Relaxed structures from a DFT study of CH3 adsorbed on α-cristobalite SiO2(101) with 2.4 OSiMe3 and 2.4 OH per nm²

They can include metastable forms and reference structures, such as a clean host or a free molecule. Learned potentials proposed many of the starting structures, and made any amorphous part.

A slab (C13H51O64Si36, net moment 1 μB), relaxed in r2SCAN+rVV10 with the first 40 atoms held:
164
Lattice="12.8567 0 0 -2.0524 12.6918 0 0 0 29" pbc="T T F"
H 7.08 2.814 5
H 3.353 5.987 5
H -0.375 9.16 5
H 8.755 12.333 5
H 1.73 0.184 5.474
H 10.859 3.357 5.474
H 7.132 6.53 5.474
H 3.405 9.703 5.474
O 5.86 1.102 6.332
O 2.133 4.275 6.332
O 11.262 7.448 6.332
O 7.535 10.621 6.332
Si 6.589 2.542 6.355
Si 2.862 5.715 6.355
Si -0.866 8.888 6.355
Si 8.264 12.061 6.355
Si 2.254 0.294 6.843
O 9.267 0.518 6.773
Si 11.383 3.467 6.843
O 5.539 3.691 6.773
Si 7.656 6.64 6.843
O 1.812 6.864 6.773
Si 3.929 9.813 6.843
O 10.941 10.037 6.773
O 0 2.816 6.898
O 9.129 5.989 6.898
O 5.402 9.162 6.898
O 1.675 12.335 6.898
Si 5.232 0.017 7.345
O 2.383 1.84 7.29
Si 1.505 3.19 7.345
O 11.512 5.013 7.29
Si 10.634 6.363 7.345
O 7.785 8.186 7.29
Si 6.907 9.536 7.345
O 4.058 11.358 7.29
O 7.806 2.577 7.414
O 4.078 5.75 7.414
O 0.351 8.923 7.414
O 9.48 12.096 7.414
Si 9.104 1.724 7.832
Si 5.376 4.89 7.847
Si 1.649 8.068 7.842
O 10.411 2.671 7.866
O 6.681 5.844 7.866
O 2.957 9.016 7.866
Si 10.777 11.236 7.852
O -0.773 12.188 7.866
O 5.286 0.638 8.833
O 1.546 3.809 8.842
O 10.684 6.996 8.831
O 6.914 10.133 8.859
O 8.879 1.131 9.308
O 5.178 4.284 9.33
O 1.433 7.487 9.33
O 10.568 10.646 9.341
O 9.539 5.097 10.202
O 2.104 11.425 10.234
Si 4.822 0.206 10.314
O 0.462 1.899 10.256
Si 1.105 3.379 10.335
Si 10.215 6.564 10.312
O 5.825 8.256 10.32
Si 6.481 9.732 10.368
O 11.08 0.582 10.662
Si 9.592 1.19 10.749
O 3.595 6.937 10.749
O 3.711 1.25 10.844
O 7.346 3.741 10.77
Si 5.843 4.327 10.803
Si 2.1 7.538 10.797
O -0.129 10.106 10.765
Si -1.634 10.686 10.82
O -0.005 4.405 10.907
O 9.12 7.611 10.861
O 5.395 10.773 10.964
O 6.076 0.261 11.325
Si 12.544 0.901 11.272
O 9.698 2.707 11.311
O 2.363 3.431 11.345
Si 8.85 4.082 11.26
O 11.473 6.582 11.32
Si 5.077 7.227 11.322
Si 1.362 10.445 11.293
O 5.92 5.846 11.356
O 2.173 9.047 11.386
O 7.751 9.777 11.364
O -1.555 12.202 11.388
O 8.699 0.302 11.74
Si 3.606 2.519 11.84
O 4.949 3.418 11.791
Si -0.124 5.718 11.847
O 1.214 6.622 11.778
O 10.335 9.775 11.812
Si 8.993 8.874 11.869
Si 5.297 12.115 11.864
O 12.471 1.529 12.765
O 8.909 4.698 12.76
O 5.064 7.772 12.845
O 1.37 11.103 12.777
H 12.102 2.411 12.873
H 8.404 5.497 12.939
H 1.043 12.003 12.879
H 4.359 8.354 13.166
O 3.367 1.956 13.326
O -0.326 5.274 13.379
O 8.766 8.326 13.357
O 5.138 11.819 13.439
H 7.554 2.291 13.461
H -0.051 8.306 13.579
H 11.093 8.056 13.901
H 5.957 1.813 14.027
H 6.625 6.224 14.144
H 6.173 9.644 14.158
H 7.969 12.123 14.197
H 9.906 1.175 14.346
C 7.013 1.843 14.298
H 3.698 4.877 14.271
C -0.766 7.941 14.323
H 3.617 10.133 14.34
H 0.848 3.409 14.501
H 2.063 9.108 14.453
Si 7.678 0.145 14.68
C 3.099 9.26 14.712
C 9.548 0.233 14.767
H 5.126 3.984 14.785
Si -0.351 6.184 14.779
Si 8.042 8.146 14.837
Si 3.14 2.533 14.872
H 2.092 6.524 14.858
H 0.827 1.727 15.026
C 4.066 4.145 14.994
H 8.068 5.641 15.014
C 7.317 6.433 14.963
C 6.733 9.433 15.067
H 7.132 2.516 15.152
C 1.315 2.692 15.178
H -0.692 8.599 15.192
H 10.284 5.306 15.42
H 3.574 8.612 15.435
H 7.188 10.362 15.411
C 1.33 6.215 15.576
H 9.908 0.171 15.797
H 3.492 0.263 15.784
H 6.023 9.109 15.832
C 11.277 5.318 15.874
H 6.731 6.371 15.885
H 11.592 4.278 15.998
H 3.982 4.593 15.987
H 1.625 5.255 15.994
C 3.821 1.27 16.054
H 4.909 1.273 16.079
H 9.786 9.389 16.065
H 3.848 11.908 16.145
H 1.123 3.012 16.205
H 10.075 7.654 16.218
C 9.301 8.417 16.181
C 4.902 12.167 16.26
H 1.329 6.95 16.387
H 5.429 11.276 16.601
H 11.202 5.763 16.867
H 7.027 0.228 17.05
H 3.463 1.471 17.067
H 8.785 8.419 17.146

A slab (C13H51O64Si36, net moment 1 μB), relaxed in r2SCAN+rVV10 with the first 40 atoms held:
164
Lattice="12.8567 0 0 -2.0524 12.6918 0 0 0 29" pbc="T T F"
H 7.08 2.814 5
H 3.353 5.987 5
H -0.375 9.16 5
H 8.755 12.333 5
H 1.73 0.184 5.474
H 10.859 3.357 5.474
H 7.132 6.53 5.474
H 3.405 9.703 5.474
O 5.86 1.102 6.332
O 2.133 4.275 6.332
O 11.262 7.448 6.332
O 7.535 10.621 6.332
Si 6.589 2.542 6.355
Si 2.862 5.715 6.355
Si -0.866 8.888 6.355
Si 8.264 12.061 6.355
Si 2.254 0.294 6.843
O 9.267 0.518 6.773
Si 11.383 3.467 6.843
O 5.539 3.691 6.773
Si 7.656 6.64 6.843
O 1.812 6.864 6.773
Si 3.929 9.813 6.843
O 10.941 10.037 6.773
O 0 2.816 6.898
O 9.129 5.989 6.898
O 5.402 9.162 6.898
O 1.675 12.335 6.898
Si 5.232 0.017 7.345
O 2.383 1.84 7.29
Si 1.505 3.19 7.345
O 11.512 5.013 7.29
Si 10.634 6.363 7.345
O 7.785 8.186 7.29
Si 6.907 9.536 7.345
O 4.058 11.358 7.29
O 7.806 2.577 7.414
O 4.078 5.75 7.414
O 0.351 8.923 7.414
O 9.48 12.096 7.414
Si 9.104 1.723 7.834
Si 5.376 4.892 7.847
Si 1.649 8.067 7.837
O 10.41 2.672 7.866
O 6.681 5.845 7.866
O 2.956 9.016 7.866
Si 10.779 11.235 7.853
O -0.775 12.191 7.866
O 5.267 0.624 8.841
O 1.526 3.814 8.844
O 10.676 7.004 8.828
O 6.939 10.156 8.844
O 8.881 1.126 9.31
O 5.183 4.297 9.334
O 1.428 7.465 9.313
O 10.602 10.634 9.345
O 9.604 5.084 10.226
Si 4.83 0.204 10.34
O 0.491 1.906 10.287
Si 10.249 6.565 10.319
O 5.857 8.243 10.252
Si 6.498 9.724 10.337
O 2.113 11.424 10.285
Si 1.127 3.39 10.352
O 11.098 0.59 10.65
O 7.376 3.767 10.73
O 3.637 6.905 10.658
Si 9.6 1.172 10.75
Si 5.868 4.335 10.797
Si 2.148 7.516 10.754
O -0.112 10.098 10.842
Si -1.618 10.681 10.832
O 3.74 1.256 10.887
O 9.146 7.589 10.899
O 5.395 10.745 10.931
O 0.02 4.395 10.975
O 6.117 0.26 11.313
Si 12.556 0.902 11.279
O 9.692 2.684 11.327
O 2.412 3.456 11.324
Si 8.873 4.074 11.261
O 11.533 6.613 11.292
Si 5.101 7.228 11.262
O 2.246 9.027 11.318
O 7.758 9.765 11.343
Si 1.401 10.41 11.331
O 5.938 5.851 11.372
O -1.551 12.2 11.391
O 8.732 0.253 11.739
O 4.999 3.418 11.792
O 1.28 6.611 11.76
O 10.331 9.781 11.821
Si 5.316 12.081 11.845
Si 3.639 2.543 11.858
Si -0.082 5.748 11.859
Si 8.993 8.872 11.878
O 12.464 1.512 12.782
O 8.907 4.677 12.765
O 5.031 7.831 12.767
O 1.483 10.994 12.837
H 12.085 2.389 12.894
H 8.438 5.499 12.936
H 4.635 8.7 12.891
H 0.721 11.441 13.232
O 3.388 2.064 13.369
O -0.299 5.409 13.417
O 8.728 8.359 13.371
H -0.009 8.511 13.45
O 5.146 11.7 13.397
H 7.69 2.138 13.622
H 5.999 1.753 13.947
H 11.159 8.193 13.859
H -1.579 10.917 14.091
H 0.911 0.035 14.217
H 3.908 5.031 14.159
C -0.676 8.136 14.232
H 9.902 0.328 14.285
H 6.374 9.871 14.331
C 7.01 1.699 14.356
H 0.951 3.672 14.437
H 6.884 6.051 14.412
H 2.257 6.865 14.491
C -1.027 11.713 14.571
H 5.28 4.051 14.671
Si -0.16 6.424 14.74
Si 5.455 12.637 14.747
Si 3.217 2.744 14.875
C 4.242 4.301 14.901
Si 8.089 8.151 14.886
H 8.494 5.661 15.058
C 7.657 6.356 15.125
H 5.66 8.483 15.145
H -0.587 8.819 15.08
C 6.532 9.139 15.122
C 7.28 12.633 15.134
H 0.87 2.072 15.174
H 7.053 2.33 15.248
C 1.406 3.024 15.186
C 1.604 6.56 15.313
H 7.671 11.646 15.38
H -0.469 11.503 15.472
H 1.999 5.64 15.736
H 10.576 5.637 15.742
H 3.392 11.821 15.803
H 4.223 4.79 15.877
H 9.661 9.746 15.942
H 3.396 0.551 15.998
H 9.53 0.599 15.986
H 4.914 1.44 16.143
C 11.62 5.674 16.058
H 7.216 6.239 16.12
H 1.664 7.336 16.082
C 9.349 8.716 16.137
H 6.578 9.676 16.071
C 4.436 11.892 16.112
C 3.83 1.542 16.152
H 1.252 3.476 16.169
H 10.241 8.092 16.153
H 11.939 4.649 16.262
H 4.779 10.884 16.348
H 11.673 6.236 16.993
H 4.479 12.488 17.026
H 3.534 1.881 17.148
H 8.903 8.688 17.135

A slab (C13H51O64Si36, net moment 1 μB), relaxed in r2SCAN+rVV10 with the first 40 atoms held:
164
Lattice="12.8567 0 0 -2.0524 12.6918 0 0 0 29" pbc="T T F"
H 7.08 2.814 5
H 3.353 5.987 5
H -0.375 9.16 5
H 8.755 12.333 5
H 1.73 0.184 5.474
H 10.859 3.357 5.474
H 7.132 6.53 5.474
H 3.405 9.703 5.474
O 5.86 1.102 6.332
O 2.133 4.275 6.332
O 11.262 7.448 6.332
O 7.535 10.621 6.332
Si 6.589 2.542 6.355
Si 2.862 5.715 6.355
Si -0.866 8.888 6.355
Si 8.264 12.061 6.355
Si 2.254 0.294 6.843
O 9.267 0.518 6.773
Si 11.383 3.467 6.843
O 5.539 3.691 6.773
Si 7.656 6.64 6.843
O 1.812 6.864 6.773
Si 3.929 9.813 6.843
O 10.941 10.037 6.773
O 0 2.816 6.898
O 9.129 5.989 6.898
O 5.402 9.162 6.898
O 1.675 12.335 6.898
Si 5.232 0.017 7.345
O 2.383 1.84 7.29
Si 1.505 3.19 7.345
O 11.512 5.013 7.29
Si 10.634 6.363 7.345
O 7.785 8.186 7.29
Si 6.907 9.536 7.345
O 4.058 11.358 7.29
O 7.806 2.577 7.414
O 4.078 5.75 7.414
O 0.351 8.923 7.414
O 9.48 12.096 7.414
Si 9.104 1.721 7.84
Si 5.376 4.892 7.845
Si 1.649 8.07 7.837
O 10.41 2.671 7.867
O 6.682 5.843 7.866
O 2.958 9.016 7.865
Si 10.778 11.235 7.852
O -0.774 12.19 7.865
O 5.28 0.64 8.834
O 10.677 6.998 8.829
O 6.962 10.15 8.842
O 1.503 3.796 8.857
O 8.892 1.124 9.32
O 5.164 4.297 9.33
O 1.429 7.488 9.32
O 10.584 10.633 9.339
O 9.617 5.068 10.232
O 5.889 8.22 10.242
O 2.1 11.413 10.212
Si 4.825 0.189 10.314
O 0.461 1.903 10.328
Si 10.252 6.554 10.32
Si 6.517 9.706 10.329
Si 1.111 3.381 10.374
O 11.08 0.581 10.714
O 7.367 3.77 10.695
O 3.64 6.944 10.655
Si 9.58 1.164 10.778
Si 5.856 4.325 10.79
Si 2.146 7.537 10.762
O -0.113 10.082 10.784
Si -1.618 10.667 10.819
O 3.723 1.22 10.881
O 9.138 7.573 10.893
O 5.395 10.727 10.883
O 0.026 4.394 11.024
O 6.091 0.221 11.312
Si 12.551 0.878 11.322
O 2.416 3.434 11.325
Si 8.852 4.074 11.259
O 11.534 6.613 11.293
Si 5.109 7.231 11.261
Si 1.386 10.428 11.287
O 9.653 2.675 11.361
O 5.909 5.833 11.383
O 2.221 9.043 11.358
O 7.761 9.755 11.354
O -1.536 12.182 11.38
O 8.696 0.24 11.757
Si 3.639 2.515 11.846
O 5.004 3.38 11.777
O 1.29 6.612 11.753
O 10.338 9.761 11.806
Si 5.297 12.038 11.826
Si -0.079 5.765 11.882
Si 9.001 8.856 11.876
O 12.501 1.431 12.843
O 8.836 4.7 12.754
O 5.049 7.847 12.76
O 1.431 11.078 12.773
H 8.431 5.564 12.88
H 4.695 8.734 12.883
H 1.059 11.957 12.897
H 12.001 2.227 13.045
H 0.095 8.59 13.301
O 3.404 2.002 13.352
O 8.745 8.327 13.364
O 5.1 11.581 13.354
O -0.29 5.505 13.458
H 7.632 1.966 13.729
H 11.295 8.329 13.837
H 5.934 1.584 14.032
C -0.519 8.277 14.149
H 10.022 2.207 14.212
H 4.05 4.938 14.199
H 2.419 6.863 14.267
C 6.943 1.511 14.445
H 1.016 3.726 14.365
H 10.991 3.696 14.408
H 6.418 9.796 14.453
H 7.911 12.247 14.498
H 5.362 3.889 14.73
Si -0.005 6.582 14.712
H 7.184 5.954 14.759
Si 5.341 12.422 14.773
Si 3.223 2.682 14.864
C 10.46 2.9 14.929
C 4.33 4.181 14.936
Si 8.231 8.183 14.933
H -0.365 9.017 14.938
H 0.858 2.115 15.059
C 1.423 3.048 15.116
H 8.912 5.764 15.083
C 1.803 6.647 15.143
H 5.765 8.288 15.095
C 6.583 9.004 15.184
C 7.117 12.298 15.239
C 8.034 6.369 15.31
H 6.987 2.109 15.359
H 9.657 3.345 15.513
H 11.142 2.362 15.585
H 2.162 5.722 15.591
H 9.686 10.015 15.728
H 3.203 11.633 15.688
H 4.304 4.656 15.92
H 1.967 7.452 15.866
H 3.219 0.47 15.964
H 10.812 5.971 16.006
C 9.486 8.989 16.048
C 4.237 11.623 16.036
C 3.722 1.425 16.138
H 1.249 3.488 16.102
H 10.434 8.456 16.078
H 4.795 1.243 16.162
C 11.887 5.975 16.183
H 6.547 9.456 16.177
H 4.527 10.584 16.19
H 7.469 12.318 16.266
H -0.674 4.956 16.442
H 7.81 6.245 16.374
H -0.774 6.611 17.05
H 4.277 12.135 17
H 3.421 1.774 17.13
H 9.092 9.03 17.067

A slab (C13H51O64Si36, net moment 1 μB), relaxed in r2SCAN+rVV10 with the first 40 atoms held:
164
Lattice="12.8567 0 0 -2.0524 12.6918 0 0 0 29" pbc="T T F"
H 7.08 2.814 5
H 3.353 5.987 5
H -0.375 9.16 5
H 8.755 12.333 5
H 1.73 0.184 5.474
H 10.859 3.357 5.474
H 7.132 6.53 5.474
H 3.405 9.703 5.474
O 5.86 1.102 6.332
O 2.133 4.275 6.332
O 11.262 7.448 6.332
O 7.535 10.621 6.332
Si 6.589 2.542 6.355
Si 2.862 5.715 6.355
Si -0.866 8.888 6.355
Si 8.264 12.061 6.355
Si 2.254 0.294 6.843
O 9.267 0.518 6.773
Si 11.383 3.467 6.843
O 5.539 3.691 6.773
Si 7.656 6.64 6.843
O 1.812 6.864 6.773
Si 3.929 9.813 6.843
O 10.941 10.037 6.773
O 0 2.816 6.898
O 9.129 5.989 6.898
O 5.402 9.162 6.898
O 1.675 12.335 6.898
Si 5.232 0.017 7.345
O 2.383 1.84 7.29
Si 1.505 3.19 7.345
O 11.512 5.013 7.29
Si 10.634 6.363 7.345
O 7.785 8.186 7.29
Si 6.907 9.536 7.345
O 4.058 11.358 7.29
O 7.806 2.577 7.414
O 4.078 5.75 7.414
O 0.351 8.923 7.414
O 9.48 12.096 7.414
Si 9.104 1.723 7.834
Si 5.377 4.891 7.848
Si 1.648 8.068 7.84
O 10.411 2.671 7.866
O 6.681 5.845 7.866
O 2.957 9.015 7.866
Si 10.778 11.235 7.854
O -0.774 12.19 7.865
O 5.278 0.635 8.835
O 1.527 3.803 8.848
O 10.68 6.999 8.828
O 6.931 10.149 8.849
O 8.875 1.125 9.309
O 5.184 4.298 9.337
O 1.426 7.487 9.325
O 10.585 10.64 9.344
O 9.594 5.073 10.213
O 2.114 11.414 10.244
Si 4.833 0.194 10.321
O 0.481 1.89 10.293
Si 10.24 6.553 10.313
O 5.858 8.235 10.266
Si 6.5 9.716 10.346
Si 1.116 3.375 10.352
O 11.089 0.578 10.645
Si 9.595 1.168 10.748
O 3.619 6.933 10.682
O 7.366 3.772 10.757
Si 5.854 4.331 10.808
Si 2.125 7.529 10.778
O -0.115 10.101 10.791
Si -1.625 10.671 10.829
O 3.727 1.228 10.877
O 9.129 7.576 10.879
O 0.012 4.389 10.961
O 5.397 10.733 10.952
O 6.105 0.245 11.309
Si 12.543 0.886 11.286
O 9.686 2.679 11.326
O 2.399 3.435 11.33
Si 8.872 4.072 11.264
O 11.516 6.599 11.296
Si 5.089 7.233 11.28
O 7.762 9.756 11.349
Si 1.384 10.428 11.307
O 5.903 5.842 11.395
O 2.203 9.034 11.374
O -1.56 12.185 11.403
O 8.722 0.254 11.737
Si 3.626 2.517 11.848
O 4.983 3.395 11.789
O 1.261 6.604 11.767
O 10.34 9.75 11.808
Si -0.097 5.733 11.859
Si 8.997 8.851 11.87
Si 5.311 12.079 11.852
O 12.437 1.493 12.786
O 8.931 4.682 12.766
O 5.031 7.844 12.784
O 1.422 11.061 12.8
H 12.059 2.37 12.899
H 8.462 5.504 12.943
H 4.657 8.723 12.898
H 1.078 11.95 12.93
O 3.376 1.989 13.346
O -0.317 5.366 13.407
O 8.742 8.316 13.357
O 5.132 11.726 13.409
H -0.024 8.443 13.525
H 7.599 2.176 13.606
H 11.125 8.154 13.862
H 5.925 1.746 13.955
H 9.867 0.467 14.247
H 3.773 4.965 14.203
H 6.726 6.111 14.221
H 6.508 9.972 14.228
C -0.728 8.072 14.276
C 6.941 1.722 14.352
H 0.88 3.562 14.415
H 5.178 4.019 14.692
H 2.163 6.781 14.684
Si 5.445 12.68 14.748
Si -0.262 6.339 14.765
Si 8.035 8.115 14.844
Si 3.148 2.647 14.862
C 4.132 4.227 14.926
H 0.817 1.911 15.031
H 8.222 5.603 15.043
C 7.437 6.359 15.015
C 6.586 9.259 15.047
C 9.327 0.059 15.104
C 1.326 2.872 15.132
H -0.661 8.746 15.133
H 5.649 8.706 15.094
H 6.977 2.361 15.24
H 7.715 11.785 15.349
C 1.465 6.434 15.45
H 10.424 5.482 15.582
H 1.833 5.488 15.843
H 9.504 0.73 15.95
H 4.097 4.69 15.915
H 3.438 11.783 15.86
H 3.34 0.438 15.956
C 11.442 5.522 15.975
H 6.881 6.283 15.955
H 9.654 9.553 16.032
H 6.69 9.826 15.974
H 4.846 1.344 16.129
C 3.762 1.432 16.126
H 1.132 3.252 16.139
H 11.768 4.492 16.144
C 4.483 11.917 16.145
H 10.144 7.863 16.163
C 9.286 8.531 16.158
H 1.484 7.166 16.262
H 4.229 7.213 16.413
H 4.88 10.936 16.404
H 11.418 6.029 16.942
H 4.51 12.54 17.042
H 3.45 1.753 17.123
H 8.806 8.47 17.139
C 4.475 7.346 17.455
H 5.22 8.069 17.749
H 3.957 6.77 18.206

A slab (C12H48O64Si36), relaxed in r2SCAN+rVV10 with the first 40 atoms held:
160
Lattice="12.8567 0 0 -2.0524 12.6918 0 0 0 29" pbc="T T F"
H 7.08 2.814 5
H 3.353 5.987 5
H -0.375 9.16 5
H 8.755 12.333 5
H 1.73 0.184 5.474
H 10.859 3.357 5.474
H 7.132 6.53 5.474
H 3.405 9.703 5.474
O 5.86 1.102 6.332
O 2.133 4.275 6.332
O 11.262 7.448 6.332
O 7.535 10.621 6.332
Si 6.589 2.542 6.355
Si 2.862 5.715 6.355
Si -0.866 8.888 6.355
Si 8.264 12.061 6.355
Si 2.254 0.294 6.843
O 9.267 0.518 6.773
Si 11.383 3.467 6.843
O 5.539 3.691 6.773
Si 7.656 6.64 6.843
O 1.812 6.864 6.773
Si 3.929 9.813 6.843
O 10.941 10.037 6.773
O 0 2.816 6.898
O 9.129 5.989 6.898
O 5.402 9.162 6.898
O 1.675 12.335 6.898
Si 5.232 0.017 7.345
O 2.383 1.84 7.29
Si 1.505 3.19 7.345
O 11.512 5.013 7.29
Si 10.634 6.363 7.345
O 7.785 8.186 7.29
Si 6.907 9.536 7.345
O 4.058 11.358 7.29
O 7.806 2.577 7.414
O 4.078 5.75 7.414
O 0.351 8.923 7.414
O 9.48 12.096 7.414
Si 9.104 1.722 7.834
Si 5.377 4.891 7.847
Si 1.649 8.069 7.84
O 10.411 2.671 7.866
O 6.681 5.845 7.866
O 2.957 9.015 7.865
Si 10.778 11.235 7.854
O -0.774 12.19 7.865
O 5.279 0.634 8.836
O 1.522 3.801 8.85
O 10.676 7.001 8.828
O 6.934 10.151 8.846
O 8.88 1.123 9.309
O 5.181 4.295 9.334
O 1.431 7.485 9.324
O 10.587 10.639 9.344
O 9.607 5.068 10.216
O 2.118 11.407 10.238
Si 4.837 0.187 10.321
O 0.487 1.887 10.299
Si 10.248 6.551 10.316
O 5.874 8.226 10.26
Si 6.507 9.711 10.341
Si 1.122 3.371 10.357
O 11.094 0.576 10.651
O 7.374 3.766 10.735
O 3.632 6.935 10.676
Si 9.598 1.163 10.75
Si 5.862 4.324 10.8
Si 2.135 7.526 10.774
O -0.112 10.096 10.789
Si -1.621 10.668 10.828
O 3.731 1.217 10.883
O 9.137 7.566 10.898
O 5.398 10.723 10.944
O 0.021 4.38 10.983
O 6.109 0.234 11.31
Si 12.549 0.882 11.292
O 9.687 2.673 11.33
O 2.413 3.431 11.325
Si 8.875 4.067 11.259
O 11.531 6.598 11.289
Si 5.103 7.227 11.275
O 7.771 9.757 11.34
Si 1.388 10.424 11.303
O 5.913 5.834 11.388
O 2.208 9.03 11.373
O -1.554 12.181 11.405
O 8.725 0.244 11.736
Si 3.638 2.512 11.847
O 4.998 3.383 11.781
O 1.277 6.596 11.762
O 10.344 9.748 11.809
Si 5.316 12.066 11.849
Si -0.086 5.736 11.864
Si 8.999 8.853 11.875
O 12.446 1.486 12.793
O 8.916 4.677 12.76
O 5.051 7.834 12.779
O 1.428 11.061 12.795
H 12.067 2.363 12.907
H 8.461 5.508 12.926
H 4.667 8.707 12.905
H 1.079 11.948 12.924
O 3.392 1.995 13.35
O -0.308 5.399 13.421
O 8.727 8.336 13.365
O 5.14 11.7 13.403
H 0.007 8.483 13.46
H 7.657 2.145 13.616
H 11.168 8.198 13.848
H 5.972 1.742 13.948
H 3.84 4.974 14.139
C -0.675 8.127 14.237
H 9.891 0.375 14.274
H 6.402 9.888 14.312
C 6.984 1.699 14.354
H 0.917 3.607 14.403
H 6.828 6.066 14.357
H 2.237 6.809 14.582
H 5.228 4.021 14.661
Si 5.452 12.645 14.748
Si -0.196 6.405 14.753
Si 3.181 2.681 14.856
C 4.184 4.252 14.884
Si 8.075 8.131 14.875
H 0.848 1.966 15.046
H 8.408 5.63 15.048
C 1.362 2.926 15.13
C 7.588 6.347 15.093
H -0.587 8.821 15.076
C 6.547 9.165 15.114
C 7.279 12.666 15.122
H 7.023 2.333 15.244
H 5.657 8.536 15.158
C 1.554 6.496 15.376
H 7.685 11.683 15.358
H 10.514 5.605 15.687
H 1.915 5.554 15.783
H 3.412 11.792 15.83
H 4.149 4.744 15.858
H 3.352 0.495 15.996
H 9.523 0.628 15.978
C 11.549 5.639 16.031
H 9.663 9.684 15.954
H 4.875 1.378 16.128
C 3.793 1.484 16.137
H 1.174 3.324 16.13
H 7.117 6.24 16.075
H 10.226 8.024 16.142
C 9.34 8.656 16.136
H 6.621 9.716 16.053
C 4.457 11.895 16.128
H 11.866 4.612 16.223
H 1.609 7.248 16.169
H 4.827 10.901 16.379
H 11.576 6.181 16.979
H 4.491 12.507 17.032
H 3.501 1.833 17.132
H 8.893 8.619 17.133

A slab (C12H48O64Si36), relaxed in r2SCAN+rVV10 with the first 40 atoms held:
160
Lattice="12.8567 0 0 -2.0524 12.6918 0 0 0 29" pbc="T T F"
H 7.08 2.814 5
H 3.353 5.987 5
H -0.375 9.16 5
H 8.755 12.333 5
H 1.73 0.184 5.474
H 10.859 3.357 5.474
H 7.132 6.53 5.474
H 3.405 9.703 5.474
O 5.86 1.102 6.332
O 2.133 4.275 6.332
O 11.262 7.448 6.332
O 7.535 10.621 6.332
Si 6.589 2.542 6.355
Si 2.862 5.715 6.355
Si -0.866 8.888 6.355
Si 8.264 12.061 6.355
Si 2.254 0.294 6.843
O 9.267 0.518 6.773
Si 11.383 3.467 6.843
O 5.539 3.691 6.773
Si 7.656 6.64 6.843
O 1.812 6.864 6.773
Si 3.929 9.813 6.843
O 10.941 10.037 6.773
O 0 2.816 6.898
O 9.129 5.989 6.898
O 5.402 9.162 6.898
O 1.675 12.335 6.898
Si 5.232 0.017 7.345
O 2.383 1.84 7.29
Si 1.505 3.19 7.345
O 11.512 5.013 7.29
Si 10.634 6.363 7.345
O 7.785 8.186 7.29
Si 6.907 9.536 7.345
O 4.058 11.358 7.29
O 7.806 2.577 7.414
O 4.078 5.75 7.414
O 0.351 8.923 7.414
O 9.48 12.096 7.414
Si 9.104 1.722 7.835
Si 5.376 4.891 7.847
Si 1.649 8.069 7.839
O 10.41 2.671 7.866
O 6.681 5.845 7.866
O 2.957 9.015 7.865
Si 10.778 11.235 7.854
O -0.774 12.19 7.865
O 5.28 0.634 8.836
O 10.675 7 8.828
O 6.937 10.15 8.846
O 1.521 3.801 8.85
O 8.88 1.122 9.31
O 5.18 4.294 9.334
O 1.43 7.486 9.324
O 10.586 10.639 9.344
O 9.605 5.068 10.217
O 2.116 11.407 10.237
Si 4.836 0.186 10.321
O 0.483 1.887 10.299
Si 10.246 6.55 10.317
O 5.874 8.225 10.258
Si 6.507 9.71 10.34
Si 1.119 3.371 10.358
O 11.092 0.574 10.653
O 7.372 3.764 10.735
O 3.631 6.935 10.673
Si 9.596 1.161 10.752
Si 5.86 4.323 10.8
Si 2.135 7.526 10.773
O -0.113 10.095 10.79
Si -1.622 10.668 10.829
O 3.73 1.217 10.881
O 9.135 7.566 10.898
O 5.397 10.723 10.938
O 0.019 4.379 10.985
O 6.107 0.231 11.313
Si 12.547 0.881 11.292
O 9.684 2.671 11.33
O 2.411 3.429 11.325
Si 8.872 4.066 11.259
O 11.53 6.598 11.288
Si 5.102 7.226 11.273
O 7.768 9.756 11.342
Si 1.387 10.423 11.303
O 5.911 5.833 11.387
O 2.208 9.03 11.373
O -1.555 12.181 11.405
O 8.722 0.243 11.737
Si 3.635 2.511 11.847
O 4.995 3.383 11.782
O 1.277 6.595 11.76
O 10.342 9.748 11.809
Si 5.314 12.062 11.847
Si -0.087 5.736 11.864
Si 8.998 8.852 11.876
O 12.446 1.485 12.794
O 8.913 4.675 12.76
O 5.048 7.833 12.777
O 1.428 11.061 12.795
H 12.066 2.362 12.908
H 8.461 5.507 12.926
H 4.666 8.707 12.903
H 1.078 11.948 12.922
O 3.388 1.992 13.348
O -0.309 5.404 13.422
O 8.727 8.335 13.366
H 0.011 8.49 13.444
O 5.138 11.685 13.399
H 7.649 2.128 13.64
H 11.176 8.205 13.849
H 5.961 1.722 13.953
H 3.864 4.959 14.17
C -0.663 8.136 14.229
H 9.876 0.352 14.303
H 6.396 9.874 14.331
C 6.969 1.677 14.368
H 0.923 3.617 14.399
H 6.853 6.048 14.384
H 2.253 6.814 14.545
H 5.239 3.987 14.692
Si -0.179 6.418 14.747
Si 5.434 12.62 14.755
Si 3.176 2.666 14.859
C 4.196 4.225 14.91
Si 8.086 8.128 14.88
H 0.834 1.978 15.043
C 1.359 2.932 15.127
H 8.445 5.629 15.055
C 7.62 6.339 15.11
H -0.569 8.835 15.064
C 6.545 9.141 15.123
C 7.257 12.642 15.146
H 5.662 8.501 15.152
H 6.998 2.304 15.263
C 1.579 6.508 15.349
H 7.662 11.659 15.387
H 10.54 5.627 15.714
H 1.941 5.566 15.757
H 3.382 11.759 15.805
H 4.159 4.707 15.889
H 9.662 9.704 15.944
H 3.316 0.465 15.975
H 9.492 0.604 16.005
C 11.579 5.663 16.045
H 4.846 1.331 16.13
C 3.765 1.449 16.132
H 1.174 3.333 16.127
H 7.163 6.231 16.098
H 1.646 7.263 16.137
H 10.243 8.05 16.137
C 9.351 8.673 16.132
H 6.606 9.679 16.07
C 4.424 11.855 16.115
H 11.897 4.637 16.242
H 4.789 10.857 16.355
H 11.619 6.215 16.987
H 4.45 12.454 17.029
H 3.468 1.788 17.128
H 8.909 8.637 17.132
